Relaxed surfaces of AuGe2Ni6 (P-3m1)

Miller indices refer to the conventional cell with roughly a = 5.0 Å, c = 14.7 Å. A slab's termination, or an adsorbate's site, needn't be the most stable one. Unless it was free, the lattice is the bulk crystal's, which may come from another functional.

A (0001) slab (3 Au, 6 Ge and 18 Ni atoms), relaxed in RPBE with the first 16 atoms held:
27
Lattice="5.0834 0 0 -2.5417 4.4024 0 0 0 27.2519" pbc="T T F"
Ge 0 2.935 5.795
Ni 1.269 0.733 5.92
Ni 3.814 0.733 5.92
Ni 2.542 2.937 5.92
Ge 0 0 7.953
Ni -1.269 2.202 7.972
Ni 1.269 2.202 7.972
Ni 0 4.4 7.972
Ni 0 1.462 10.05
Ni -1.276 3.671 10.05
Ni 1.276 3.671 10.05
Ge 2.542 1.467 10.076
Ge 0 2.935 12.124
Ni 1.266 0.731 12.15
Ni 3.817 0.731 12.15
Ni 2.542 2.94 12.15
Ni -1.265 2.205 14.222
Ni 1.265 2.205 14.222
Ni 0 4.395 14.222
Ge 0 0 14.267
Ni 0 1.478 16.324
Ge 2.542 1.467 16.251
Ni -1.262 3.663 16.324
Ni 1.262 3.663 16.324
Au 0 0 18.659
Au 0 2.935 18.702
Au 2.542 1.467 18.925

A (0001) slab with H added as an adsorbate (9 Au, 18 Ge, 1 H and 54 Ni atoms), relaxed in RPBE with the first 33 atoms held:
82
Lattice="0 8.8048 0 -7.6252 4.4024 0 0 0 27.2519" pbc="T T F"
Au -2.542 1.467 5.822
Au -5.083 5.87 5.822
Au 0 5.87 5.822
Au -5.083 2.935 6.043
Au 0 2.935 6.043
Au -2.542 7.337 6.043
Au 0 0 6.087
Au -2.542 4.402 6.087
Au -5.083 8.805 6.087
Ni 0 1.479 8.425
Ni -6.345 3.663 8.425
Ni -3.822 3.663 8.425
Ni -1.261 3.663 8.425
Ni -2.542 5.881 8.425
Ni -6.364 8.066 8.425
Ni -3.803 8.066 8.425
Ni -1.28 8.066 8.425
Ni -5.083 10.283 8.425
Ge -2.542 1.467 8.5
Ge -5.083 5.87 8.5
Ge 0 5.87 8.5
Ge 0 0 10.477
Ni -3.82 2.205 10.529
Ni -1.264 2.205 10.529
Ni -5.083 4.394 10.529
Ge -2.542 4.402 10.477
Ni 0 4.394 10.529
Ni -6.361 6.608 10.529
Ni -3.806 6.608 10.529
Ni -1.278 6.608 10.529
Ge -5.083 8.805 10.477
Ni -2.542 8.797 10.529
Ni -6.347 11.01 10.529
Ni -1.267 0.732 12.598
Ge -5.084 2.935 12.63
Ni -2.542 2.939 12.599
Ge 0 2.934 12.63
Ni -6.358 5.134 12.598
Ni -3.809 5.135 12.599
Ni -1.274 5.134 12.599
Ni -5.083 7.341 12.599
Ge -2.541 7.338 12.63
Ni 0 7.341 12.598
Ni -6.351 9.536 12.599
Ni -3.816 9.537 12.599
Ge -2.54 1.466 14.693
Ni 0 1.462 14.698
Ni -6.359 3.671 14.698
Ni -3.811 3.672 14.699
Ni -1.275 3.668 14.699
Ge -5.086 5.869 14.693
Ni -2.539 5.867 14.699
Ge 0 5.872 14.693
Ni -6.351 8.07 14.699
Ni -3.814 8.075 14.699
Ni -1.266 8.074 14.698
Ni -5.086 10.269 14.699
Ge 0 0 16.808
Ni -3.81 2.2 16.772
Ni -1.265 2.196 16.789
Ni -5.091 4.4 16.789
Ge -2.542 4.402 16.785
Ni 0 4.405 16.772
Ni -6.36 6.599 16.789
Ni -3.815 6.602 16.772
Ni -1.27 6.611 16.789
Ge -5.083 8.805 16.785
Ni -2.535 8.802 16.789
Ni -6.356 11.014 16.789
Ni -2.539 2.936 18.824
Ni -3.813 5.133 18.824
Ni -1.273 5.138 18.824
Ni -5.086 7.338 18.824
Ni -6.352 9.54 18.824
Ni -3.812 9.536 18.824
Ni -1.257 0.726 18.885
Ge -5.063 2.923 18.931
Ge 0 2.959 18.931
Ni -6.368 5.128 18.885
Ge -2.563 7.325 18.931
Ni 0 7.353 18.885
H 0 0 19.817

A (0001) slab with H added as an adsorbate (9 Au, 18 Ge, 1 H and 54 Ni atoms), relaxed in RPBE with the first 33 atoms held:
82
Lattice="0 8.8048 0 -7.6252 4.4024 0 0 0 27.2519" pbc="T T F"
Au -2.542 1.467 5.822
Au -5.083 5.87 5.822
Au 0 5.87 5.822
Au -5.083 2.935 6.043
Au 0 2.935 6.043
Au -2.542 7.337 6.043
Au 0 0 6.087
Au -2.542 4.402 6.087
Au -5.083 8.805 6.087
Ni 0 1.479 8.425
Ni -6.345 3.663 8.425
Ni -3.822 3.663 8.425
Ni -1.261 3.663 8.425
Ni -2.542 5.881 8.425
Ni -6.364 8.066 8.425
Ni -3.803 8.066 8.425
Ni -1.28 8.066 8.425
Ni -5.083 10.283 8.425
Ge -2.542 1.467 8.5
Ge -5.083 5.87 8.5
Ge 0 5.87 8.5
Ge 0 0 10.477
Ni -3.82 2.205 10.529
Ni -1.264 2.205 10.529
Ni -5.083 4.394 10.529
Ge -2.542 4.402 10.477
Ni 0 4.394 10.529
Ni -6.361 6.608 10.529
Ni -3.806 6.608 10.529
Ni -1.278 6.608 10.529
Ge -5.083 8.805 10.477
Ni -2.542 8.797 10.529
Ni -6.347 11.01 10.529
Ni -1.269 0.732 12.598
Ge -5.083 2.935 12.629
Ni -2.542 2.938 12.598
Ge 0 2.935 12.629
Ni -6.359 5.135 12.597
Ni -3.81 5.133 12.597
Ni -1.274 5.133 12.597
Ni -5.082 7.341 12.597
Ge -2.542 7.337 12.629
Ni -0.001 7.341 12.597
Ni -6.35 9.538 12.597
Ni -3.815 9.537 12.598
Ge -2.542 1.467 14.7
Ni -0.002 1.464 14.698
Ni -6.36 3.672 14.694
Ni -3.809 3.669 14.698
Ni -1.275 3.669 14.698
Ge -5.083 5.87 14.687
Ni -2.542 5.863 14.694
Ge 0 5.87 14.687
Ni -6.348 8.075 14.694
Ni -3.814 8.074 14.698
Ni -1.269 8.074 14.698
Ni -5.082 10.269 14.698
Ge -0.008 0.005 16.8
Ni -3.817 2.204 16.792
Ni -1.267 2.204 16.792
Ni -5.089 4.4 16.772
Ge -2.542 4.393 16.8
Ni -6.353 6.61 16.772
Ni -3.808 6.6 16.772
Ni -1.276 6.6 16.772
Ni -7.619 8.803 16.772
Ge -5.075 8.809 16.8
Ni -2.542 8.8 16.792
Ni -6.355 11.012 16.772
Ni -6.365 5.146 18.821
Ni -3.815 5.122 18.821
Ni -1.268 5.122 18.821
Ni -5.07 7.342 18.821
Ni -0.014 7.342 18.821
Ni -6.343 9.548 18.821
Ni -1.258 0.726 18.904
Ge -5.115 2.953 18.949
Ni -2.542 2.95 18.904
Ge -2.542 7.301 18.949
Ge -7.594 7.355 18.949
Ni -3.826 9.531 18.904
H -2.542 1.467 19.685

A (0001) slab with Cl added as an adsorbate (9 Au, 1 Cl, 18 Ge and 54 Ni atoms), relaxed in RPBE with the first 33 atoms held:
82
Lattice="0 8.8048 0 -7.6252 4.4024 0 0 0 27.2519" pbc="T T F"
Au -2.542 1.467 5.822
Au -5.083 5.87 5.822
Au 0 5.87 5.822
Au -5.083 2.935 6.043
Au 0 2.935 6.043
Au -2.542 7.337 6.043
Au 0 0 6.087
Au -2.542 4.402 6.087
Au -5.083 8.805 6.087
Ni 0 1.479 8.425
Ni -6.345 3.663 8.425
Ni -3.822 3.663 8.425
Ni -1.261 3.663 8.425
Ni -2.542 5.881 8.425
Ni -6.364 8.066 8.425
Ni -3.803 8.066 8.425
Ni -1.28 8.066 8.425
Ni -5.083 10.283 8.425
Ge -2.542 1.467 8.5
Ge -5.083 5.87 8.5
Ge 0 5.87 8.5
Ge 0 0 10.477
Ni -3.82 2.205 10.529
Ni -1.264 2.205 10.529
Ni -5.083 4.394 10.529
Ge -2.542 4.402 10.477
Ni 0 4.394 10.529
Ni -6.361 6.608 10.529
Ni -3.806 6.608 10.529
Ni -1.278 6.608 10.529
Ge -5.083 8.805 10.477
Ni -2.542 8.797 10.529
Ni -6.347 11.01 10.529
Ni -1.267 0.732 12.598
Ge -5.084 2.935 12.628
Ni -2.544 2.939 12.6
Ge 0 2.935 12.628
Ni -6.358 5.134 12.598
Ni -3.808 5.136 12.6
Ni -1.274 5.132 12.6
Ni -5.081 7.342 12.6
Ge -2.541 7.337 12.628
Ni 0 7.342 12.598
Ni -6.352 9.534 12.6
Ni -3.818 9.538 12.6
Ge -2.538 1.465 14.684
Ni 0 1.46 14.701
Ni -6.36 3.672 14.701
Ni -3.815 3.677 14.701
Ni -1.277 3.662 14.701
Ge -5.088 5.867 14.684
Ni -2.533 5.868 14.701
Ge 0 5.875 14.684
Ni -6.348 8.064 14.701
Ni -3.81 8.08 14.701
Ni -1.265 8.075 14.701
Ni -5.092 10.27 14.701
Ge 0 0 16.829
Ni -3.803 2.196 16.758
Ni -1.261 2.187 16.795
Ni -5.101 4.4 16.795
Ge -2.542 4.402 16.785
Ni 0 4.413 16.758
Ni -6.365 6.59 16.795
Ni -3.822 6.598 16.758
Ni -1.264 6.619 16.795
Ge -5.083 8.805 16.785
Ni -2.525 8.803 16.795
Ni -6.361 11.022 16.795
Ni -2.531 2.939 18.821
Ni -3.815 5.125 18.821
Ni -1.28 5.144 18.821
Ni -5.094 7.341 18.821
Ni -6.345 9.546 18.821
Ni -3.81 9.527 18.821
Ni -1.28 0.739 18.907
Ge -5.026 2.902 18.888
Ge 0 3.001 18.888
Ni -6.345 5.141 18.907
Ge -2.599 7.304 18.888
Ni 0 7.327 18.907
Cl 0 0 20.736
